Relaxed structures from a DFT study of Nb on Co's site at the basal ⟨a⟩ edge dislocation in Co (P63/mmc)

They can include metastable forms and reference structures, such as a clean host or a free molecule. Learned potentials proposed many of the starting structures, and made any amorphous part.

The defect in the dipole's cell (Co743Nb, net moment 1230 μB), relaxed in RPBE with the first 506 atoms held:
744
Lattice="39.1538 0 0 0.0682 24.4975 2.1788 0 0 8.7151" pbc="T T T"
Co 9.427 5.296 0.511
Co 12.111 5.293 0.528
Co 4.012 5.225 0.642
Co 6.728 5.303 0.561
Co 14.832 5.261 0.603
Co 38.115 0.956 0.746
Co 1.569 1.085 0.725
Co 17.309 1.12 0.718
Co 4.181 1.202 0.7
Co 14.694 1.227 0.691
Co 6.795 1.272 0.68
Co 9.428 1.291 0.673
Co 12.07 1.279 0.676
Co 25.227 4.828 0.71
Co 27.77 4.785 0.712
Co 30.311 4.782 0.713
Co 32.853 4.818 0.712
Co 22.678 4.904 0.705
Co 35.397 4.888 0.71
Co 20.113 5.01 0.694
Co 37.952 4.985 0.704
Co 1.378 5.101 0.686
Co 17.511 5.135 0.667
Co 35.516 0.841 0.763
Co 5.88 9.446 0.857
Co 10.704 9.447 0.927
Co 8.297 9.457 0.914
Co 13.114 9.45 0.887
Co 8.098 3.301 1.234
Co 10.758 3.294 1.22
Co 2.815 3.167 1.345
Co 16.056 3.208 1.316
Co 5.452 3.277 1.287
Co 13.414 3.287 1.257
Co 34.178 2.823 1.438
Co 36.756 2.914 1.421
Co 0.197 3.033 1.391
Co 18.688 3.068 1.37
Co 26.546 6.84 1.409
Co 29.05 6.818 1.407
Co 31.555 6.834 1.409
Co 24.046 6.899 1.417
Co 34.058 6.886 1.416
Co 21.556 6.989 1.432
Co 36.555 6.968 1.428
Co 39.034 7.077 1.449
Co 33.972 10.98 1.388
Co 36.426 11.074 1.426
Co 36.335 15.195 1.408
Co 19.091 7.109 1.463
Co 2.326 7.209 1.496
Co 16.668 7.256 1.538
Co 19.27 11.233 1.478
Co 38.873 11.199 1.466
Co 2.159 11.333 1.507
Co 16.831 11.371 1.524
Co 38.774 15.333 1.453
Co 2.073 15.455 1.482
Co 4.541 15.55 1.504
Co 16.923 15.485 1.489
Co 7.018 15.61 1.521
Co 9.498 15.634 1.53
Co 11.977 15.621 1.527
Co 14.454 15.571 1.511
Co 4.726 7.351 1.606
Co 4.603 11.448 1.552
Co 7.053 11.51 1.598
Co 9.497 11.519 1.625
Co 11.937 11.513 1.614
Co 14.385 11.471 1.573
Co 7.105 7.394 1.748
Co 14.284 7.38 1.679
Co 9.499 7.357 1.81
Co 11.901 7.366 1.789
Co 8.084 5.301 2.708
Co 10.768 5.293 2.689
Co 13.466 5.29 2.739
Co 2.685 5.163 2.847
Co 16.184 5.202 2.819
Co 5.364 5.279 2.782
Co 24.104 8.946 2.848
Co 26.58 8.887 2.831
Co 29.059 8.865 2.824
Co 31.539 8.88 2.83
Co 34.017 8.931 2.846
Co 36.408 13.135 2.837
Co 36.248 17.255 2.838
Co 36.815 0.895 2.934
Co 0.264 1.021 2.915
Co 2.875 1.147 2.892
Co 5.487 1.244 2.867
Co 16.001 1.18 2.883
Co 8.109 1.286 2.854
Co 10.75 1.288 2.852
Co 13.384 1.26 2.861
Co 26.499 4.802 2.89
Co 29.041 4.779 2.891
Co 31.582 4.795 2.891
Co 34.124 4.849 2.89
Co 23.953 4.862 2.887
Co 36.673 4.933 2.886
Co 0.084 5.042 2.875
Co 21.398 4.954 2.88
Co 18.818 5.07 2.862
Co 21.639 9.041 2.872
Co 36.488 9.019 2.867
Co 38.945 9.135 2.894
Co 19.189 9.169 2.905
Co 2.234 9.27 2.934
Co 38.848 13.268 2.879
Co 2.138 13.397 2.919
Co 16.854 13.429 2.932
Co 38.682 17.392 2.898
Co 2 17.507 2.923
Co 4.494 17.596 2.936
Co 14.507 17.618 2.94
Co 6.996 17.656 2.944
Co 9.501 17.681 2.947
Co 12.005 17.668 2.946
Co 1.774 21.559 2.94
Co 4.356 21.657 2.92
Co 6.929 21.723 2.91
Co 12.077 21.736 2.91
Co 14.652 21.68 2.919
Co 9.502 21.751 2.907
Co 16.754 9.315 2.956
Co 4.665 9.403 2.997
Co 14.325 9.43 3.032
Co 4.591 13.5 2.958
Co 14.402 13.522 2.971
Co 7.047 13.562 2.987
Co 9.499 13.581 2.998
Co 11.949 13.57 2.994
Co 38.328 21.434 2.974
Co 9.501 9.449 3.107
Co 7.091 9.462 3.068
Co 11.908 9.45 3.091
Co 6.774 3.299 3.437
Co 9.428 3.297 3.399
Co 12.088 3.293 3.412
Co 1.503 3.099 3.549
Co 17.375 3.14 3.523
Co 4.133 3.23 3.496
Co 14.736 3.26 3.465
Co 32.892 2.789 3.622
Co 35.466 2.864 3.609
Co 19.995 3.001 3.57
Co 38.051 2.971 3.586
Co 27.798 6.824 3.586
Co 30.302 6.821 3.586
Co 22.799 6.94 3.602
Co 25.295 6.865 3.591
Co 32.807 6.855 3.591
Co 35.308 6.923 3.6
Co 20.319 7.046 3.622
Co 37.798 7.02 3.615
Co 1.109 7.141 3.646
Co 32.744 10.949 3.552
Co 35.2 11.022 3.585
Co 37.65 11.134 3.625
Co 37.553 15.265 3.612
Co 0.845 15.397 3.647
Co 3.142 19.59 3.646
Co 15.861 19.616 3.647
Co 5.689 19.667 3.643
Co 8.231 19.712 3.642
Co 10.772 19.718 3.642
Co 13.314 19.685 3.644
Co 36.955 23.383 3.635
Co 0.411 23.512 3.613
Co 3.012 23.633 3.595
Co 5.606 23.722 3.579
Co 13.402 23.739 3.573
Co 15.998 23.662 3.589
Co 8.2 23.768 3.565
Co 10.802 23.773 3.561
Co 17.873 7.18 3.671
Co 3.531 7.281 3.721
Co 0.939 11.266 3.665
Co 18.051 11.304 3.68
Co 3.38 11.396 3.708
Co 15.61 11.429 3.727
Co 3.305 15.506 3.672
Co 15.69 15.533 3.68
Co 5.779 15.585 3.692
Co 8.258 15.627 3.706
Co 10.738 15.632 3.709
Co 13.216 15.601 3.699
Co 37.147 19.369 3.677
Co 0.583 19.487 3.654
Co 15.473 7.331 3.782
Co 5.828 11.487 3.755
Co 8.277 11.519 3.794
Co 10.717 11.517 3.803
Co 13.16 11.499 3.775
Co 5.916 7.396 3.861
Co 13.095 7.382 3.925
Co 8.299 7.373 3.97
Co 10.701 7.354 3.988
Co 6.728 5.302 4.919
Co 9.427 5.296 4.868
Co 12.111 5.294 4.886
Co 14.694 1.227 5.049
Co 6.795 1.272 5.037
Co 9.428 1.291 5.031
Co 12.07 1.279 5.034
Co 1.378 5.101 5.043
Co 17.511 5.135 5.024
Co 4.011 5.226 4.999
Co 14.831 5.261 4.96
Co 25.342 8.911 5.017
Co 27.82 8.871 5.004
Co 30.299 8.868 5.004
Co 32.779 8.901 5.016
Co 22.87 8.989 5.038
Co 35.254 8.971 5.035
Co 35.186 13.076 4.993
Co 37.628 13.2 5.037
Co 35.516 0.841 5.121
Co 38.115 0.956 5.104
Co 1.569 1.085 5.083
Co 17.309 1.12 5.075
Co 4.181 1.202 5.058
Co 25.227 4.828 5.067
Co 27.77 4.785 5.07
Co 30.311 4.782 5.07
Co 32.853 4.818 5.07
Co 22.678 4.904 5.063
Co 35.397 4.888 5.068
Co 20.113 5.01 5.052
Co 37.952 4.985 5.061
Co 20.412 9.102 5.065
Co 37.719 9.074 5.058
Co 1.014 9.201 5.09
Co 17.97 9.241 5.106
Co 3.45 9.34 5.14
Co 0.915 13.334 5.078
Co 18.077 13.368 5.088
Co 3.363 13.453 5.117
Co 15.628 13.481 5.131
Co 37.459 17.326 5.054
Co 0.76 17.452 5.092
Co 3.245 17.555 5.109
Co 5.744 17.63 5.119
Co 13.257 17.647 5.123
Co 15.755 17.58 5.113
Co 8.248 17.673 5.125
Co 10.753 17.679 5.126
Co 0.477 21.499 5.134
Co 3.067 21.612 5.108
Co 15.941 21.639 5.106
Co 5.642 21.695 5.093
Co 8.215 21.742 5.087
Co 10.789 21.749 5.087
Co 13.364 21.713 5.092
Co 5.88 9.446 5.214
Co 15.539 9.382 5.171
Co 13.114 9.45 5.245
Co 5.819 13.536 5.153
Co 8.274 13.576 5.174
Co 10.724 13.579 5.176
Co 13.175 13.552 5.164
Co 37.018 21.367 5.176
Co 10.704 9.447 5.285
Co 8.297 9.457 5.272
Co 5.452 3.278 5.645
Co 8.099 3.301 5.591
Co 10.759 3.294 5.577
Co 13.414 3.287 5.615
Co 0.197 3.033 5.748
Co 18.688 3.068 5.727
Co 2.815 3.167 5.703
Co 16.056 3.208 5.674
Co 33.972 10.98 5.746
Co 6.902 23.75 5.75
Co 9.5 23.775 5.739
Co 12.103 23.761 5.744
Co 34.178 2.823 5.795
Co 36.756 2.914 5.778
Co 26.546 6.84 5.767
Co 29.05 6.818 5.765
Co 31.555 6.834 5.767
Co 24.046 6.899 5.774
Co 34.058 6.886 5.774
Co 21.556 6.989 5.789
Co 36.555 6.968 5.786
Co 19.091 7.109 5.82
Co 39.034 7.077 5.806
Co 36.426 11.074 5.784
Co 19.27 11.233 5.835
Co 38.873 11.199 5.823
Co 36.335 15.195 5.766
Co 38.774 15.333 5.81
Co 2.073 15.455 5.839
Co 16.923 15.485 5.847
Co 38.447 19.429 5.842
Co 1.865 19.542 5.828
Co 4.416 19.633 5.823
Co 6.96 19.694 5.821
Co 9.501 19.72 5.82
Co 12.043 19.706 5.822
Co 14.587 19.655 5.824
Co 35.649 23.324 5.827
Co 38.261 23.447 5.803
Co 1.712 23.575 5.783
Co 17.298 23.608 5.777
Co 4.309 23.683 5.766
Co 14.7 23.706 5.76
Co 2.326 7.209 5.854
Co 16.668 7.256 5.895
Co 2.159 11.333 5.865
Co 4.603 11.448 5.91
Co 16.831 11.371 5.882
Co 14.385 11.471 5.93
Co 4.541 15.55 5.861
Co 7.018 15.61 5.879
Co 9.498 15.634 5.888
Co 11.977 15.621 5.884
Co 14.454 15.571 5.869
Co 4.726 7.352 5.964
Co 14.284 7.38 6.036
Co 7.053 11.51 5.956
Co 9.497 11.519 5.982
Co 11.937 11.513 5.972
Co 7.105 7.393 6.106
Co 11.901 7.366 6.147
Co 9.498 7.357 6.167
Co 10.768 5.293 7.047
Co 5.364 5.28 7.14
Co 8.084 5.301 7.065
Co 13.467 5.29 7.097
Co 2.875 1.147 7.249
Co 5.487 1.244 7.225
Co 16.001 1.18 7.24
Co 8.109 1.286 7.211
Co 10.75 1.288 7.21
Co 13.385 1.26 7.218
Co 26.499 4.802 7.247
Co 29.041 4.779 7.249
Co 31.582 4.795 7.249
Co 34.124 4.849 7.248
Co 23.953 4.862 7.244
Co 36.673 4.933 7.244
Co 0.084 5.042 7.233
Co 21.398 4.954 7.237
Co 18.818 5.07 7.22
Co 2.685 5.163 7.205
Co 16.184 5.202 7.176
Co 24.104 8.946 7.205
Co 26.58 8.887 7.188
Co 29.059 8.865 7.181
Co 31.539 8.88 7.188
Co 34.017 8.931 7.204
Co 21.639 9.041 7.229
Co 36.488 9.019 7.225
Co 36.408 13.135 7.194
Co 38.848 13.268 7.237
Co 36.248 17.255 7.195
Co 36.815 0.895 7.292
Co 0.264 1.021 7.273
Co 38.945 9.135 7.252
Co 19.189 9.169 7.262
Co 2.234 9.27 7.291
Co 16.754 9.314 7.314
Co 2.138 13.397 7.276
Co 16.854 13.429 7.289
Co 4.591 13.5 7.315
Co 14.402 13.522 7.328
Co 7.047 13.562 7.345
Co 38.682 17.392 7.256
Co 2 17.507 7.28
Co 4.494 17.596 7.293
Co 14.507 17.618 7.297
Co 6.996 17.656 7.302
Co 9.501 17.681 7.305
Co 12.005 17.668 7.304
Co 38.328 21.434 7.332
Co 1.774 21.558 7.298
Co 4.356 21.658 7.278
Co 6.929 21.723 7.268
Co 12.077 21.736 7.267
Co 14.652 21.68 7.276
Co 9.502 21.751 7.265
Co 4.665 9.403 7.354
Co 14.325 9.43 7.389
Co 7.091 9.461 7.426
Co 11.908 9.45 7.449
Co 9.499 13.581 7.356
Co 11.949 13.57 7.351
Co 9.501 9.449 7.464
Co 6.773 3.299 7.794
Co 9.428 3.296 7.756
Co 12.088 3.293 7.769
Co 14.736 3.26 7.823
Co 19.995 3.001 7.927
Co 38.051 2.971 7.944
Co 1.503 3.099 7.906
Co 17.375 3.14 7.881
Co 4.133 3.23 7.853
Co 27.798 6.824 7.944
Co 30.302 6.821 7.944
Co 25.295 6.865 7.948
Co 32.807 6.855 7.948
Co 32.744 10.949 7.909
Co 35.2 11.022 7.943
Co 5.605 23.722 7.937
Co 13.402 23.739 7.93
Co 15.998 23.662 7.947
Co 8.2 23.768 7.922
Co 10.802 23.773 7.919
Co 32.892 2.789 7.979
Co 35.466 2.864 7.967
Co 22.799 6.94 7.959
Co 35.308 6.923 7.958
Co 20.319 7.046 7.98
Co 37.798 7.02 7.973
Co 1.109 7.141 8.003
Co 17.873 7.18 8.028
Co 37.65 11.134 7.982
Co 0.939 11.266 8.022
Co 18.051 11.304 8.037
Co 37.553 15.265 7.969
Co 0.845 15.397 8.005
Co 3.305 15.506 8.03
Co 15.69 15.532 8.037
Co 5.779 15.585 8.049
Co 37.147 19.368 8.035
Co 0.583 19.487 8.012
Co 3.142 19.59 8.003
Co 15.861 19.616 8.005
Co 5.689 19.667 8
Co 8.231 19.712 7.999
Co 10.772 19.718 8
Co 13.314 19.685 8.001
Co 36.955 23.383 7.993
Co 0.411 23.512 7.971
Co 3.012 23.633 7.953
Co 3.531 7.281 8.078
Co 15.473 7.33 8.139
Co 3.38 11.396 8.066
Co 15.61 11.429 8.085
Co 5.828 11.487 8.112
Co 13.16 11.5 8.132
Co 8.258 15.627 8.063
Co 10.738 15.632 8.067
Co 13.216 15.601 8.056
Co 5.916 7.397 8.218
Co 8.276 11.519 8.152
Co 10.717 11.517 8.16
Co 8.298 7.372 8.327
Co 10.701 7.354 8.346
Co 13.095 7.382 8.282
Co 35.186 13.076 9.35
Co 25.342 8.911 9.374
Co 27.82 8.871 9.362
Co 30.299 8.868 9.361
Co 32.779 8.901 9.373
Co 22.87 8.989 9.395
Co 35.254 8.971 9.392
Co 20.412 9.102 9.423
Co 37.719 9.074 9.416
Co 1.014 9.201 9.448
Co 37.628 13.2 9.395
Co 0.915 13.334 9.435
Co 18.077 13.368 9.446
Co 37.459 17.326 9.411
Co 0.76 17.452 9.449
Co 5.642 21.695 9.45
Co 8.215 21.742 9.444
Co 10.789 21.749 9.444
Co 13.364 21.713 9.449
Co 17.97 9.241 9.464
Co 3.45 9.34 9.498
Co 15.539 9.382 9.529
Co 3.363 13.453 9.475
Co 5.819 13.536 9.511
Co 15.628 13.481 9.489
Co 8.274 13.576 9.531
Co 10.724 13.579 9.534
Co 13.175 13.551 9.521
Co 3.245 17.555 9.466
Co 5.744 17.63 9.477
Co 13.257 17.647 9.48
Co 15.755 17.58 9.471
Co 8.248 17.673 9.482
Co 10.753 17.679 9.484
Co 37.018 21.367 9.533
Co 0.477 21.499 9.492
Co 3.066 21.612 9.465
Co 15.941 21.639 9.463
Co 1.712 23.575 10.14
Co 17.298 23.608 10.134
Co 4.309 23.683 10.124
Co 6.902 23.75 10.108
Co 14.7 23.706 10.117
Co 9.5 23.776 10.097
Co 12.103 23.761 10.102
Co 38.447 19.429 10.2
Co 1.865 19.542 10.185
Co 4.416 19.632 10.18
Co 6.96 19.694 10.178
Co 9.501 19.72 10.178
Co 12.043 19.706 10.179
Co 14.587 19.655 10.181
Co 35.649 23.324 10.184
Co 38.261 23.447 10.16
Co 19.92 0.992 0.739
Co 27.723 0.725 0.79
Co 30.332 0.734 0.79
Co 25.125 0.77 0.774
Co 32.926 0.766 0.778
Co 22.524 0.872 0.757
Co 33.906 15.072 1.343
Co 29.03 2.747 1.446
Co 23.882 2.838 1.43
Co 26.456 2.771 1.443
Co 31.606 2.768 1.446
Co 21.294 2.942 1.408
Co 26.615 10.931 1.364
Co 29.067 10.913 1.358
Co 31.517 10.928 1.364
Co 24.16 10.992 1.394
Co 21.71 11.1 1.436
Co 24.249 15.096 1.351
Co 21.818 15.226 1.42
Co 19.379 15.365 1.46
Co 26.703 17.02 2.572
Co 31.478 17.107 2.591
Co 29.079 17.16 2.559
Co 29.074 12.972 2.731
Co 31.514 12.981 2.749
Co 33.855 17.122 2.717
Co 24.327 17.156 2.738
Co 24.176 13.042 2.796
Co 26.631 12.973 2.754
Co 33.963 13.029 2.792
Co 21.736 13.165 2.844
Co 23.827 0.82 2.949
Co 34.22 0.797 2.95
Co 21.227 0.924 2.929
Co 18.615 1.057 2.908
Co 19.298 13.302 2.888
Co 21.921 17.288 2.851
Co 19.478 17.423 2.902
Co 17.001 17.533 2.926
Co 17.229 21.59 2.934
Co 26.423 0.742 2.962
Co 29.027 0.73 2.975
Co 31.627 0.74 2.966
Co 22.429 21.343 3.006
Co 25.023 21.28 3.037
Co 35.706 21.302 3.021
Co 19.82 21.471 2.961
Co 27.814 21.25 3.102
Co 30.433 21.209 3.119
Co 33.072 21.21 3.077
Co 27.877 15.029 3.443
Co 30.28 15.043 3.438
Co 27.842 10.918 3.538
Co 30.292 10.917 3.538
Co 25.459 15.027 3.485
Co 32.693 15.04 3.486
Co 25.17 2.801 3.617
Co 27.742 2.755 3.625
Co 30.319 2.754 3.625
Co 22.589 2.887 3.599
Co 22.934 11.04 3.593
Co 25.387 10.956 3.556
Co 20.49 11.166 3.635
Co 35.12 15.127 3.557
Co 23.037 15.158 3.566
Co 20.602 15.298 3.62
Co 21.202 23.421 3.626
Co 18.596 23.549 3.606
Co 18.154 15.428 3.654
Co 34.504 19.246 3.729
Co 23.571 19.275 3.707
Co 20.982 19.401 3.668
Co 18.409 19.518 3.652
Co 26.445 23.206 3.676
Co 29.106 23.228 3.688
Co 31.734 23.226 3.677
Co 23.809 23.315 3.661
Co 34.346 23.277 3.66
Nb 26.363 19.228 3.777
Co 31.791 19.194 3.81
Co 29.169 19.206 3.852
Co 30.288 17.129 4.742
Co 27.894 17.101 4.753
Co 32.671 17.095 4.825
Co 27.852 12.968 4.918
Co 30.293 12.975 4.913
Co 32.738 12.997 4.948
Co 25.486 17.017 4.86
Co 25.404 12.998 4.954
Co 22.954 13.094 4.997
Co 20.517 13.233 5.045
Co 23.12 17.222 4.982
Co 35.048 17.183 4.964
Co 30.329 0.728 5.149
Co 25.128 0.773 5.136
Co 32.925 0.764 5.136
Co 22.527 0.864 5.114
Co 19.921 0.99 5.097
Co 20.701 17.357 5.061
Co 18.241 17.482 5.095
Co 18.524 21.532 5.125
Co 27.722 0.728 5.151
Co 23.796 21.246 5.216
Co 34.388 21.244 5.227
Co 21.132 21.401 5.161
Co 26.426 21.235 5.332
Co 29.071 21.198 5.306
Co 31.747 21.198 5.281
Co 26.674 15.023 5.643
Co 29.081 15.039 5.612
Co 31.486 15.034 5.638
Co 26.615 10.932 5.723
Co 29.067 10.913 5.716
Co 31.517 10.928 5.721
Co 24.237 15.066 5.713
Co 33.907 15.071 5.7
Co 29.031 2.747 5.804
Co 23.881 2.837 5.787
Co 26.456 2.774 5.801
Co 31.605 2.767 5.803
Co 21.295 2.94 5.764
Co 24.159 10.992 5.752
Co 21.71 11.099 5.793
Co 21.817 15.229 5.775
Co 19.378 15.366 5.817
Co 19.696 19.46 5.837
Co 17.134 19.569 5.828
Co 33.04 23.241 5.849
Co 22.515 23.345 5.815
Co 25.124 23.259 5.846
Co 19.901 23.482 5.793
Co 22.296 19.337 5.866
Co 35.835 19.306 5.877
Co 27.777 23.222 5.858
Co 30.415 23.207 5.859
Co 24.976 19.18 5.994
Co 30.446 19.196 6.02
Co 33.143 19.204 5.95
Co 27.8 19.192 6.07
Co 26.685 17.127 6.942
Co 29.089 17.132 6.907
Co 31.483 17.111 6.951
Co 26.629 12.977 7.113
Co 29.072 12.973 7.09
Co 31.513 12.98 7.107
Co 33.963 13.029 7.149
Co 24.3 17.109 7.097
Co 33.859 17.12 7.075
Co 24.178 13.039 7.158
Co 21.736 13.162 7.2
Co 19.298 13.301 7.245
Co 21.912 17.288 7.21
Co 26.425 0.746 7.321
Co 29.027 0.724 7.331
Co 31.63 0.742 7.321
Co 23.825 0.816 7.303
Co 34.221 0.798 7.307
Co 21.223 0.927 7.284
Co 18.614 1.058 7.265
Co 19.474 17.423 7.26
Co 17 17.533 7.284
Co 19.821 21.47 7.318
Co 17.229 21.59 7.291
Co 33.072 21.21 7.433
Co 22.441 21.335 7.359
Co 35.706 21.301 7.378
Co 25.089 21.206 7.454
Co 27.759 21.203 7.507
Co 30.425 21.204 7.474
Co 25.461 15.045 7.846
Co 27.875 15.036 7.792
Co 30.281 15.04 7.799
Co 32.694 15.04 7.844
Co 27.841 10.917 7.896
Co 30.291 10.918 7.896
Co 25.388 10.955 7.914
Co 23.028 15.145 7.93
Co 35.121 15.127 7.915
Co 25.169 2.8 7.974
Co 27.744 2.755 7.982
Co 30.319 2.754 7.982
Co 22.589 2.887 7.956
Co 22.933 11.042 7.952
Co 20.489 11.165 7.993
Co 20.599 15.297 7.978
Co 18.153 15.428 8.012
Co 20.984 19.402 8.025
Co 18.41 19.518 8.009
Co 26.445 23.213 8.028
Co 29.095 23.213 8.037
Co 31.731 23.222 8.034
Co 23.821 23.298 8.006
Co 34.345 23.277 8.017
Co 21.206 23.417 7.982
Co 18.597 23.548 7.963
Co 34.501 19.246 8.087
Co 23.596 19.263 8.06
Co 26.396 19.205 8.169
Co 29.124 19.199 8.198
Co 31.791 19.196 8.169
Co 27.883 17.12 9.085
Co 30.283 17.13 9.101
Co 25.505 17.107 9.185
Co 32.669 17.097 9.182
Co 25.399 13 9.311
Co 27.856 12.97 9.273
Co 30.293 12.977 9.273
Co 32.738 12.997 9.305
Co 23.121 17.212 9.342
Co 35.048 17.183 9.322
Co 22.956 13.097 9.36
Co 20.518 13.232 9.402
Co 20.702 17.359 9.419
Co 18.241 17.481 9.453
Co 21.123 21.407 9.515
Co 18.522 21.533 9.481
Co 31.753 21.204 9.636
Co 34.389 21.245 9.584
Co 23.739 21.278 9.563
Co 26.422 21.174 9.69
Co 29.108 21.204 9.66
Co 26.669 15.005 9.98
Co 29.077 15.049 9.972
Co 31.485 15.034 9.995
Co 24.908 19.217 10.22
Co 22.284 19.34 10.219
Co 35.835 19.306 10.234
Co 19.694 19.461 10.194
Co 17.133 19.569 10.185
Co 27.767 23.213 10.204
Co 30.415 23.214 10.218
Co 33.041 23.243 10.207
Co 25.133 23.258 10.187
Co 22.512 23.357 10.175
Co 19.899 23.484 10.151
Co 27.827 19.187 10.321
Co 33.144 19.206 10.308
Co 30.452 19.204 10.37
